Relaxed structures: YNi2Zn

In YNi2Zn, every Ni atom was replaced by Co or Pd. Each began in the structure of YNi2Zn, and the atoms and the lattice relaxed within its symmetry.

YCo2Zn (Pmma), spin-polarized, relaxed in PBEsol (VASP):
{"group": "Pmma", "cell": {"a": 4.801, "b": 3.885, "c": 6.664}, "sites": [["Co", "2b", 0, 0.5, 0], ["Co", "2e", 0.25, 0, 0.0931], ["Y", "2e", 0.25, 0, 0.6945], ["Zn", "2f", 0.25, 0.5, 0.3381]]}

YPd2Zn (Pmma), relaxed in PBEsol (VASP):
{"group": "Pmma", "cell": {"a": 5.391, "b": 4.301, "c": 6.308}, "sites": [["Pd", "2b", 0, 0.5, 0], ["Pd", "2e", 0.25, 0, 0.1753], ["Y", "2e", 0.25, 0, 0.7176], ["Zn", "2f", 0.25, 0.5, 0.3703]]}

YPd2Zn (Pmma), held on the lattice of YNi2Zn, relaxed in r2SCAN (VASP):
{"group": "Pmma", "cell": {"a": 4.918, "b": 3.932, "c": 6.581}, "sites": [["Pd", "2b", 0, 0.5, 0], ["Pd", "2e", 0.25, 0, 0.171], ["Y", "2e", 0.25, 0, 0.7002], ["Zn", "2f", 0.25, 0.5, 0.3878]]}

YPd2Zn (Pmma), held on the lattice of YNi2Zn, relaxed in PBEsol (VASP):
{"group": "Pmma", "cell": {"a": 4.878, "b": 3.91, "c": 6.513}, "sites": [["Pd", "2b", 0, 0.5, 0], ["Pd", "2e", 0.25, 0, 0.1681], ["Y", "2e", 0.25, 0, 0.6995], ["Zn", "2f", 0.25, 0.5, 0.3886]]}
